Relaxed structures from a DFT study of interstitial H near the interface of pseudomorphic Ge on Si(001)

They can include metastable forms and reference structures, such as a clean host or a free molecule. Learned potentials proposed many of the starting structures, and made any amorphous part.

A periodic cell (Ge120HSi120, net moment 1 μB), relaxed in r2SCAN:
241
Lattice="12.174 0 0 0 12.174 0 0 0 33.8162" pbc="T T T"
Ge 7.915 0.61 0.712
Ge 11.567 1.827 0.712
Ge 3.045 3.045 0.712
Ge 6.696 4.263 0.712
Ge 10.347 5.481 0.712
Ge 1.826 6.697 0.712
Ge 5.478 7.914 0.712
Ge 9.131 9.132 0.713
Ge 0.609 10.349 0.713
Ge 4.262 11.567 0.712
Ge 0 0.001 2.175
Ge 3.653 1.219 2.174
Ge 7.305 2.437 2.174
Ge 10.956 3.654 2.173
Ge 2.434 4.871 2.173
Ge 6.085 6.088 2.174
Ge 9.737 7.306 2.175
Ge 1.215 8.523 2.175
Ge 4.868 9.74 2.174
Ge 8.522 10.958 2.175
Ge 1.826 0.61 3.632
Ge 5.479 1.828 3.631
Ge 9.13 3.045 3.631
Ge 0.607 4.263 3.631
Ge 4.258 5.479 3.631
Ge 7.91 6.697 3.632
Ge 11.563 7.914 3.632
Ge 3.042 9.132 3.631
Ge 6.695 10.348 3.63
Ge 10.348 11.566 3.632
Ge 6.086 0 5.087
Ge 9.739 1.219 5.089
Ge 1.215 2.437 5.087
Ge 4.868 3.653 5.088
Ge 8.519 4.87 5.088
Ge 12.17 6.087 5.09
Ge 3.648 7.305 5.088
Ge 7.301 8.523 5.09
Ge 10.954 9.74 5.091
Ge 2.432 10.958 5.09
Ge 7.911 0.607 6.549
Ge 3.039 3.047 6.549
Ge 6.693 4.261 6.55
Ge 5.474 7.914 6.549
Ge 4.259 11.568 6.549
Ge 11.564 1.828 6.551
Ge 10.344 5.479 6.551
Ge 1.822 6.699 6.551
Ge 9.127 9.131 6.551
Ge 0.606 10.349 6.552
Ge 12.171 0.002 8.009
Ge 3.646 1.22 8.004
Ge 7.299 2.432 8.005
Ge 10.953 3.653 8.008
Ge 2.431 4.872 8.007
Ge 6.081 6.087 8.006
Ge 9.733 7.304 8.01
Ge 1.212 8.523 8.01
Ge 4.865 9.74 8.006
Ge 8.519 10.957 8.009
Ge 1.822 0.61 9.473
Ge 5.468 1.829 9.468
Ge 9.124 3.039 9.468
Ge 0.604 4.266 9.471
Ge 4.259 5.477 9.471
Ge 7.906 6.695 9.471
Ge 11.559 7.914 9.473
Ge 3.041 9.133 9.472
Ge 6.69 10.348 9.472
Ge 10.344 11.567 9.475
Ge 6.074 0.003 10.922
Ge 9.735 1.219 10.931
Ge 1.214 2.441 10.924
Ge 4.86 3.649 10.932
Ge 8.511 4.863 10.922
Ge 12.168 6.088 10.931
Ge 3.653 7.304 10.923
Ge 7.294 8.521 10.93
Ge 10.953 9.741 10.931
Ge 2.429 10.958 10.929
Ge 7.896 0.613 12.387
Ge 11.565 1.835 12.392
Ge 3.035 3.037 12.401
Ge 6.689 4.258 12.394
Ge 10.336 5.47 12.385
Ge 1.83 6.694 12.386
Ge 5.468 7.918 12.401
Ge 9.123 9.131 12.393
Ge 0.605 10.349 12.4
Ge 4.253 11.566 12.401
Ge 0.014 0.018 13.844
Ge 2.431 4.87 13.849
Ge 6.084 6.086 13.848
Ge 9.726 7.293 13.838
Ge 1.24 8.519 13.844
Ge 8.498 10.961 13.839
Ge 3.635 1.209 13.864
Ge 7.296 2.433 13.854
Ge 10.951 3.655 13.854
Ge 4.85 9.742 13.862
Ge 5.466 1.823 15.318
Ge 9.126 3.039 15.317
Ge 0.607 4.268 15.314
Ge 4.259 5.481 15.31
Ge 7.905 6.701 15.315
Ge 11.571 7.898 15.271
Ge 6.682 10.344 15.32
Ge 10.338 11.583 15.273
Ge 1.829 0.562 15.353
Ge 3.018 9.173 15.353
Ge 10.917 9.728 16.677
Ge 9.735 1.21 16.776
Ge 1.219 2.433 16.76
Ge 4.865 3.655 16.776
Ge 8.519 4.872 16.772
Ge 12.171 6.096 16.776
Ge 3.647 7.309 16.761
Ge 7.3 8.522 16.785
Ge 6.055 12.165 16.78
Ge 2.273 10.904 16.883
Si 7.896 0.606 18.178
Si 11.567 1.852 18.174
Si 3.041 3.032 18.181
Si 6.695 4.264 18.179
Si 10.342 5.489 18.18
Si 1.843 6.678 18.174
Si 5.467 7.91 18.175
Si 9.145 9.142 18.161
Si 4.205 11.542 18.167
Si 0.286 10.241 18.424
H 11.186 9.819 19.309
Si 3.666 1.209 19.531
Si 7.31 2.439 19.533
Si 10.957 3.667 19.533
Si 2.441 4.858 19.535
Si 6.091 6.092 19.533
Si 9.755 7.322 19.527
Si 4.881 9.745 19.529
Si 8.542 10.966 19.526
Si 0.006 0.082 19.576
Si 1.272 8.461 19.577
Si 1.849 0.632 20.909
Si 5.486 1.827 20.893
Si 9.135 3.048 20.898
Si 0.612 4.263 20.9
Si 4.267 5.478 20.896
Si 7.926 6.703 20.886
Si 11.586 7.899 20.904
Si 3.08 9.123 20.909
Si 6.711 10.356 20.883
Si 10.355 11.593 20.902
Si 7.314 8.528 22.248
Si 10.97 9.746 22.239
Si 6.094 0.001 22.252
Si 9.729 1.225 22.27
Si 1.224 2.445 22.268
Si 4.874 3.652 22.255
Si 8.526 4.876 22.252
Si 12.17 6.079 22.271
Si 3.668 7.299 22.268
Si 2.439 10.956 22.252
Si 7.908 0.617 23.625
Si 11.565 1.831 23.618
Si 3.05 3.053 23.623
Si 6.701 4.264 23.613
Si 10.349 5.469 23.625
Si 1.831 6.693 23.618
Si 5.494 7.913 23.619
Si 9.145 9.136 23.605
Si 0.612 10.349 23.613
Si 4.265 11.567 23.61
Si 0.005 0.002 24.972
Si 3.657 1.219 24.974
Si 7.302 2.44 24.981
Si 10.958 3.649 24.985
Si 2.444 4.876 24.983
Si 6.098 6.088 24.978
Si 9.745 7.308 24.97
Si 1.224 8.524 24.972
Si 4.876 9.741 24.972
Si 8.527 10.957 24.97
Si 1.83 0.611 26.332
Si 5.478 1.83 26.338
Si 9.132 3.041 26.34
Si 0.614 4.264 26.337
Si 4.27 5.483 26.339
Si 7.923 6.697 26.335
Si 11.571 7.914 26.331
Si 3.049 9.132 26.331
Si 6.702 10.349 26.331
Si 10.352 11.566 26.331
Si 6.091 0.001 27.692
Si 9.741 1.215 27.696
Si 1.222 2.436 27.694
Si 4.872 3.655 27.698
Si 8.527 4.871 27.696
Si 0.004 6.09 27.694
Si 3.658 7.309 27.695
Si 7.308 8.523 27.693
Si 10.96 9.74 27.691
Si 2.439 10.958 27.691
Si 7.916 0.608 29.054
Si 11.569 1.827 29.052
Si 3.045 3.046 29.055
Si 6.7 4.263 29.054
Si 10.353 5.48 29.054
Si 1.83 6.699 29.052
Si 5.483 7.916 29.053
Si 9.134 9.132 29.051
Si 0.612 10.349 29.05
Si 4.264 11.566 29.051
Si 0.003 0 30.411
Si 3.655 1.218 30.412
Si 7.308 2.436 30.412
Si 10.96 3.653 30.412
Si 2.436 4.872 30.413
Si 6.089 6.089 30.412
Si 9.742 7.306 30.412
Si 1.22 8.524 30.411
Si 4.872 9.741 30.412
Si 8.524 10.956 30.413
Si 1.829 0.609 31.771
Si 5.481 1.827 31.772
Si 9.133 3.045 31.772
Si 0.611 4.262 31.773
Si 4.263 5.48 31.772
Si 7.915 6.697 31.772
Si 11.567 7.915 31.771
Si 3.045 9.132 31.772
Si 6.698 10.349 31.773
Si 10.351 11.566 31.771
Si 6.089 0.001 33.127
Si 9.742 1.218 33.126
Si 1.22 2.436 33.126
Si 4.871 3.653 33.126
Si 8.523 4.871 33.126
Si 0 6.088 33.126
Si 3.652 7.306 33.126
Si 7.305 8.523 33.127
Si 10.958 9.74 33.126
Si 2.436 10.958 33.127

A periodic cell (Ge120HSi120, net moment 1 μB), relaxed in r2SCAN:
241
Lattice="12.174 0 0 0 12.174 0 0 0 33.8162" pbc="T T T"
Ge 7.917 0.612 0.72
Ge 11.568 1.828 0.719
Ge 3.046 3.045 0.718
Ge 6.698 4.263 0.719
Ge 10.351 5.48 0.719
Ge 1.83 6.697 0.719
Ge 5.481 7.915 0.718
Ge 9.133 9.133 0.719
Ge 0.612 10.35 0.719
Ge 4.264 11.567 0.718
Ge 0 0.001 2.18
Ge 3.652 1.218 2.18
Ge 7.304 2.436 2.181
Ge 10.957 3.653 2.181
Ge 2.435 4.869 2.18
Ge 6.087 6.088 2.18
Ge 9.739 7.305 2.18
Ge 1.217 8.522 2.18
Ge 4.869 9.74 2.179
Ge 8.522 10.958 2.181
Ge 1.825 0.609 3.635
Ge 5.477 1.826 3.635
Ge 9.13 3.044 3.636
Ge 0.608 4.261 3.635
Ge 4.26 5.478 3.635
Ge 7.912 6.696 3.635
Ge 11.564 7.914 3.635
Ge 3.042 9.131 3.635
Ge 6.694 10.347 3.634
Ge 10.347 11.565 3.636
Ge 9.735 1.216 5.093
Ge 1.213 2.433 5.093
Ge 4.866 3.651 5.093
Ge 8.518 4.869 5.093
Ge 12.169 6.087 5.092
Ge 3.648 7.303 5.092
Ge 7.301 8.521 5.093
Ge 10.953 9.738 5.094
Ge 2.43 10.955 5.093
Ge 6.082 12.171 5.091
Ge 7.907 0.604 6.548
Ge 3.038 3.042 6.549
Ge 6.691 4.259 6.549
Ge 10.343 5.477 6.55
Ge 1.82 6.696 6.548
Ge 5.473 7.911 6.548
Ge 4.255 11.563 6.549
Ge 11.56 1.825 6.55
Ge 9.126 9.129 6.55
Ge 0.604 10.347 6.55
Ge 3.643 1.215 8.007
Ge 7.293 2.428 8.004
Ge 10.948 3.65 8.008
Ge 2.424 4.868 8.004
Ge 6.079 6.084 8.006
Ge 9.732 7.301 8.008
Ge 1.21 8.52 8.009
Ge 4.861 9.736 8.007
Ge 8.514 10.954 8.008
Ge 12.166 12.172 8.009
Ge 1.817 0.606 9.466
Ge 5.467 1.823 9.464
Ge 9.118 3.035 9.459
Ge 0.6 4.259 9.464
Ge 4.248 5.479 9.459
Ge 7.904 6.692 9.464
Ge 11.557 7.91 9.465
Ge 3.035 9.129 9.466
Ge 6.685 10.344 9.463
Ge 10.339 11.562 9.466
Ge 9.726 1.214 10.923
Ge 1.205 2.432 10.924
Ge 4.848 3.652 10.915
Ge 8.505 4.858 10.915
Ge 12.164 6.084 10.923
Ge 3.642 7.301 10.924
Ge 7.291 8.518 10.922
Ge 10.945 9.735 10.924
Ge 2.424 10.954 10.924
Ge 6.073 12.169 10.921
Ge 7.897 0.605 12.377
Ge 11.552 1.822 12.38
Ge 3.029 3.041 12.381
Ge 6.67 4.264 12.368
Ge 10.332 5.462 12.367
Ge 1.817 6.691 12.382
Ge 5.466 7.91 12.384
Ge 9.116 9.126 12.377
Ge 0.598 10.341 12.38
Ge 4.249 11.562 12.382
Ge 3.638 1.215 13.84
Ge 7.269 2.437 13.819
Ge 10.943 3.648 13.838
Ge 2.421 4.864 13.843
Ge 6.071 6.082 13.842
Ge 9.714 7.282 13.817
Ge 1.205 8.515 13.839
Ge 4.855 9.736 13.843
Ge 8.503 10.952 13.835
Ge 12.157 12.167 13.835
Ge 1.808 0.604 15.291
Ge 5.46 1.825 15.298
Ge 9.089 3.055 15.263
Ge 0.595 4.255 15.3
Ge 4.246 5.475 15.301
Ge 7.899 6.691 15.295
Ge 11.54 7.879 15.264
Ge 3.03 9.128 15.301
Ge 6.681 10.347 15.3
Ge 10.329 11.559 15.287
Ge 9.682 1.227 16.716
Ge 10.914 9.696 16.717
Ge 6.066 -0.001 16.764
Ge 1.21 2.426 16.762
Ge 4.858 3.65 16.766
Ge 8.511 4.867 16.76
Ge 12.163 6.083 16.763
Ge 3.639 7.302 16.764
Ge 7.286 8.516 16.76
Ge 2.419 10.96 16.761
Si 11.498 1.858 18.101
Si 0.57 10.28 18.099
Si 7.896 0.608 18.166
Si 3.032 3.045 18.175
Si 6.69 4.261 18.169
Si 10.34 5.474 18.167
Si 1.815 6.695 18.169
Si 5.465 7.908 18.168
Si 9.111 9.12 18.164
Si 4.243 11.559 18.174
Si 11.83 12.059 19.267
Si 3.732 1.246 19.524
Si 7.333 2.446 19.524
Si 10.963 3.654 19.529
Si 2.44 4.877 19.529
Si 6.085 6.088 19.527
Si 9.729 7.299 19.523
Si 1.199 8.519 19.53
Si 4.847 9.731 19.526
Si 8.469 10.939 19.517
H 0.913 0.302 20.209
Si 5.527 1.845 20.901
Si 9.147 3.052 20.891
Si 0.619 4.265 20.886
Si 4.265 5.484 20.895
Si 7.91 6.695 20.891
Si 11.553 7.907 20.889
Si 3.03 9.129 20.887
Si 6.661 10.337 20.894
Si 10.264 11.537 20.896
Si 2.165 0.721 21.155
Si 9.749 1.225 22.25
Si 10.962 9.736 22.25
Si 6.097 0.001 22.257
Si 1.244 2.501 22.32
Si 4.881 3.664 22.259
Si 8.529 4.874 22.255
Si 0.005 6.089 22.253
Si 3.655 7.31 22.255
Si 7.305 8.523 22.253
Si 2.492 10.92 22.321
Si 7.926 0.61 23.616
Si 11.573 1.824 23.619
Si 6.707 4.268 23.619
Si 10.355 5.481 23.615
Si 1.831 6.702 23.616
Si 5.484 7.917 23.619
Si 9.135 9.133 23.613
Si 0.609 10.356 23.619
Si 3.075 3.08 23.656
Si 4.304 11.559 23.657
Si 0.011 0.005 24.983
Si 3.665 1.225 24.988
Si 7.313 2.438 24.976
Si 10.965 3.656 24.976
Si 2.454 4.9 25.006
Si 6.096 6.094 24.981
Si 9.748 7.309 24.975
Si 1.226 8.528 24.976
Si 4.903 9.732 25.007
Si 8.535 10.959 24.977
Si 1.838 0.615 26.343
Si 5.49 1.831 26.345
Si 9.139 3.047 26.337
Si 0.618 4.267 26.34
Si 7.923 6.702 26.339
Si 11.574 7.918 26.337
Si 3.055 9.136 26.341
Si 10.357 11.569 26.339
Si 4.279 5.498 26.358
Si 6.723 10.347 26.357
Si 6.099 0.004 27.703
Si 9.747 1.221 27.698
Si 1.225 2.44 27.699
Si 4.879 3.659 27.703
Si 8.53 4.873 27.697
Si 0.007 6.092 27.698
Si 3.665 7.319 27.71
Si 7.324 8.522 27.711
Si 10.966 9.742 27.699
Si 2.444 10.961 27.7
Si 7.923 0.613 29.061
Si 11.572 1.83 29.057
Si 3.051 3.048 29.058
Si 6.705 4.266 29.06
Si 10.355 5.482 29.058
Si 1.833 6.7 29.058
Si 5.491 7.924 29.066
Si 9.146 9.132 29.066
Si 0.618 10.351 29.058
Si 4.27 11.569 29.059
Si 0.006 0.003 30.417
Si 3.658 1.221 30.418
Si 7.312 2.439 30.419
Si 10.962 3.655 30.417
Si 2.44 4.873 30.418
Si 6.094 6.092 30.42
Si 9.749 7.305 30.423
Si 1.224 8.525 30.419
Si 4.878 9.747 30.424
Si 8.53 10.96 30.42
Si 1.832 0.611 31.777
Si 5.484 1.83 31.778
Si 9.136 3.047 31.779
Si 0.614 4.263 31.777
Si 4.266 5.481 31.778
Si 7.919 6.699 31.78
Si 11.573 7.915 31.781
Si 3.049 9.134 31.779
Si 6.703 10.354 31.782
Si 10.355 11.569 31.779
Si 6.091 0.005 33.134
Si 9.743 1.22 33.133
Si 1.221 2.436 33.132
Si 4.873 3.655 33.132
Si 8.525 4.872 33.134
Si 0.005 6.088 33.134
Si 3.656 7.306 33.133
Si 7.308 8.525 33.134
Si 10.96 9.741 33.133
Si 2.438 10.959 33.133

A periodic cell (Ge120HSi120, charge +1), relaxed in r2SCAN:
241
Lattice="12.174 0 0 0 12.174 0 0 0 33.8162" pbc="T T T"
Ge 7.914 0.61 0.72
Ge 11.566 1.827 0.72
Ge 3.044 3.044 0.72
Ge 6.696 4.262 0.72
Ge 10.349 5.479 0.72
Ge 1.827 6.696 0.72
Ge 5.479 7.914 0.72
Ge 9.131 9.132 0.72
Ge 0.61 10.349 0.72
Ge 4.262 11.566 0.719
Ge 12.173 0 2.181
Ge 3.651 1.218 2.181
Ge 7.303 2.435 2.181
Ge 10.955 3.653 2.181
Ge 2.433 4.87 2.181
Ge 6.086 6.087 2.181
Ge 9.738 7.305 2.181
Ge 1.216 8.522 2.181
Ge 4.868 9.74 2.181
Ge 8.521 10.957 2.181
Ge 1.824 0.609 3.635
Ge 5.476 1.826 3.635
Ge 9.129 3.043 3.636
Ge 0.607 4.261 3.635
Ge 4.259 5.478 3.635
Ge 7.911 6.696 3.635
Ge 11.563 7.914 3.635
Ge 3.042 9.131 3.635
Ge 6.694 10.348 3.635
Ge 10.346 11.566 3.636
Ge 9.735 1.217 5.093
Ge 1.213 2.434 5.092
Ge 4.866 3.651 5.092
Ge 8.518 4.869 5.093
Ge 12.169 6.087 5.092
Ge 3.648 7.304 5.092
Ge 7.301 8.521 5.093
Ge 10.953 9.739 5.093
Ge 2.43 10.956 5.093
Ge 6.083 12.173 5.092
Ge 7.908 0.606 6.548
Ge 11.561 1.826 6.549
Ge 3.039 3.043 6.548
Ge 6.691 4.26 6.548
Ge 10.343 5.478 6.549
Ge 1.821 6.696 6.548
Ge 5.474 7.912 6.548
Ge 9.126 9.13 6.549
Ge 0.604 10.347 6.549
Ge 4.256 11.564 6.548
Ge 12.167 -0.001 8.007
Ge 3.645 1.216 8.005
Ge 7.297 2.432 8.005
Ge 10.951 3.651 8.007
Ge 2.427 4.869 8.005
Ge 6.081 6.085 8.006
Ge 9.733 7.303 8.006
Ge 1.212 8.521 8.007
Ge 4.862 9.737 8.006
Ge 8.516 10.955 8.007
Ge 1.819 0.607 9.463
Ge 5.47 1.825 9.461
Ge 9.123 3.04 9.459
Ge 0.602 4.261 9.463
Ge 4.252 5.479 9.46
Ge 7.907 6.693 9.463
Ge 11.559 7.911 9.462
Ge 3.037 9.129 9.464
Ge 6.688 10.345 9.462
Ge 10.341 11.564 9.464
Ge 9.729 1.216 10.921
Ge 1.209 2.433 10.92
Ge 4.857 3.652 10.916
Ge 8.512 4.863 10.917
Ge 12.167 6.086 10.921
Ge 3.645 7.302 10.922
Ge 7.294 8.518 10.92
Ge 10.948 9.736 10.92
Ge 2.427 10.955 10.921
Ge 6.077 12.171 10.918
Ge 7.901 0.608 12.374
Ge 11.556 1.826 12.376
Ge 3.033 3.044 12.376
Ge 6.681 4.264 12.371
Ge 10.339 5.469 12.371
Ge 1.819 6.694 12.38
Ge 5.47 7.91 12.381
Ge 9.12 9.126 12.374
Ge 0.6 10.343 12.376
Ge 4.253 11.562 12.377
Ge 3.645 1.217 13.832
Ge 7.282 2.435 13.825
Ge 10.951 3.65 13.838
Ge 2.427 4.867 13.838
Ge 6.077 6.083 13.839
Ge 9.721 7.292 13.825
Ge 1.211 8.521 13.838
Ge 4.86 9.738 13.837
Ge 8.504 10.952 13.829
Ge 12.162 12.17 13.83
Ge 1.816 0.606 15.281
Ge 5.465 1.827 15.293
Ge 9.104 3.058 15.273
Ge 0.602 4.262 15.297
Ge 4.251 5.477 15.296
Ge 7.904 6.691 15.294
Ge 11.552 7.886 15.273
Ge 3.038 9.126 15.296
Ge 6.685 10.344 15.295
Ge 10.333 11.56 15.278
Ge 9.687 1.216 16.719
Ge 10.913 9.708 16.72
Ge 2.429 10.965 16.749
Ge 1.22 2.427 16.751
Ge 4.863 3.651 16.76
Ge 8.513 4.869 16.762
Ge 12.167 6.085 16.764
Ge 3.645 7.302 16.761
Ge 7.288 8.515 16.756
Ge 6.069 12.172 16.753
Si 11.512 1.872 18.101
Si 0.592 10.28 18.101
Si 7.891 0.608 18.163
Si 3.033 3.056 18.169
Si 6.688 4.263 18.167
Si 10.342 5.476 18.166
Si 1.821 6.698 18.166
Si 5.47 7.906 18.166
Si 9.112 9.116 18.162
Si 4.253 11.552 18.168
Si 11.854 12.068 19.285
Si 3.73 1.246 19.505
Si 7.323 2.445 19.521
Si 10.954 3.657 19.534
Si 2.441 4.88 19.529
Si 6.086 6.088 19.527
Si 9.73 7.299 19.525
Si 1.204 8.514 19.535
Si 4.861 9.73 19.523
Si 8.472 10.94 19.509
H 0.912 0.313 20.203
Si 5.524 1.844 20.907
Si 9.134 3.053 20.894
Si 0.617 4.27 20.882
Si 4.265 5.484 20.893
Si 7.909 6.696 20.891
Si 11.555 7.903 20.889
Si 3.042 9.125 20.882
Si 6.673 10.338 20.896
Si 10.267 11.539 20.911
Si 2.135 0.713 21.124
Si 6.101 0.001 22.259
Si 9.741 1.23 22.253
Si 1.227 2.501 22.316
Si 4.882 3.666 22.26
Si 8.525 4.877 22.257
Si 0.001 6.086 22.257
Si 3.654 7.307 22.257
Si 7.307 8.52 22.256
Si 10.961 9.727 22.253
Si 2.478 10.911 22.315
Si 7.924 0.61 23.624
Si 11.566 1.82 23.628
Si 6.705 4.267 23.623
Si 10.35 5.48 23.617
Si 1.828 6.699 23.616
Si 5.482 7.915 23.618
Si 9.132 9.131 23.619
Si 0.601 10.354 23.627
Si 3.077 3.072 23.654
Si 4.301 11.566 23.654
Si 0.006 0.003 24.992
Si 3.662 1.223 24.995
Si 7.31 2.438 24.98
Si 10.959 3.656 24.98
Si 2.444 4.893 25
Si 6.093 6.092 24.982
Si 9.745 7.306 24.979
Si 1.22 8.523 24.979
Si 4.89 9.73 25
Si 8.531 10.957 24.982
Si 1.833 0.612 26.348
Si 5.49 1.83 26.348
Si 9.135 3.045 26.342
Si 0.612 4.263 26.342
Si 7.919 6.7 26.34
Si 11.569 7.916 26.341
Si 3.047 9.134 26.342
Si 10.351 11.566 26.346
Si 4.273 5.49 26.352
Si 6.712 10.348 26.352
Si 6.095 0.002 27.706
Si 9.744 1.22 27.703
Si 1.222 2.439 27.704
Si 4.876 3.657 27.705
Si 8.527 4.873 27.7
Si 0.003 6.09 27.701
Si 3.658 7.313 27.708
Si 7.315 8.521 27.708
Si 10.962 9.74 27.703
Si 2.44 10.958 27.704
Si 7.919 0.612 29.064
Si 11.569 1.828 29.062
Si 3.049 3.047 29.062
Si 6.702 4.265 29.062
Si 10.351 5.481 29.061
Si 1.83 6.698 29.061
Si 5.485 7.919 29.064
Si 9.139 9.132 29.066
Si 0.613 10.35 29.062
Si 4.267 11.567 29.062
Si 0.003 0.002 30.421
Si 3.655 1.22 30.42
Si 7.308 2.438 30.422
Si 10.96 3.655 30.42
Si 2.438 4.872 30.421
Si 6.09 6.09 30.421
Si 9.744 7.305 30.423
Si 1.22 8.523 30.421
Si 4.874 9.743 30.423
Si 8.526 10.958 30.422
Si 1.829 0.61 31.78
Si 5.481 1.828 31.78
Si 9.134 3.046 31.781
Si 0.611 4.263 31.78
Si 4.264 5.48 31.78
Si 7.916 6.698 31.781
Si 11.569 7.914 31.782
Si 3.046 9.132 31.78
Si 6.7 10.351 31.782
Si 10.351 11.567 31.781
Si 6.089 0.002 33.135
Si 9.741 1.219 33.135
Si 1.219 2.436 33.134
Si 4.871 3.654 33.134
Si 8.523 4.871 33.135
Si 0.002 6.088 33.135
Si 3.654 7.306 33.135
Si 7.306 8.523 33.135
Si 10.958 9.74 33.135
Si 2.436 10.958 33.134
